Relaxed crystal structures

CaOsSi (P4/nmm), relaxed in r2SCAN:
{"group": "P4/nmm", "origin": 2, "cell": {"a": 4.242, "c": 6.747}, "sites": [["Os", "2a", 0.75, 0.25, 0], ["Si", "2c", 0.25, 0.25, 0.1695], ["Ca", "2c", 0.25, 0.25, 0.6794]]}

LiMgOs2Si2 (P4mm), relaxed in r2SCAN:
{"group": "P4mm", "cell": {"a": 4.008, "c": 6.157}, "sites": [["Os", "2c", 0.5, 0, 0], ["Si", "1a", 0, 0, 0.2181], ["Mg", "1a", 0, 0, 0.6627], ["Si", "1b", 0.5, 0.5, 0.7843], ["Li", "1b", 0.5, 0.5, 0.3318]]}

CaMgOs2Si2 (P4mm), relaxed in r2SCAN:
{"group": "P4mm", "cell": {"a": 4.189, "c": 6.3}, "sites": [["Os", "2c", 0.5, 0, 0], ["Si", "1a", 0, 0, 0.1987], ["Mg", "1a", 0, 0, 0.6893], ["Si", "1b", 0.5, 0.5, 0.8259], ["Ca", "1b", 0.5, 0.5, 0.3465]]}

CaYOs2Si2 (P4mm), relaxed in PBE:
{"group": "P4mm", "cell": {"a": 4.239, "c": 6.658}, "sites": [["Os", "2c", 0.5, 0, 0], ["Si", "1a", 0, 0, 0.1832], ["Y", "1a", 0, 0, 0.6878], ["Si", "1b", 0.5, 0.5, 0.8197], ["Ca", "1b", 0.5, 0.5, 0.333]]}

CaOs2Si2 (I4/mmm), relaxed in PBE:
{"group": "I4/mmm", "cell": {"a": 4.188, "c": 9.81}, "sites": [["Ca", "2a", 0, 0, 0], ["Os", "4d", 0, 0.5, 0.25], ["Si", "4e", 0, 0, 0.3695]]}

SrOs2Si2 (I4/mmm), relaxed in PBE:
{"group": "I4/mmm", "cell": {"a": 4.235, "c": 10.239}, "sites": [["Sr", "2a", 0, 0, 0], ["Os", "4d", 0, 0.5, 0.25], ["Si", "4e", 0, 0, 0.3612]]}
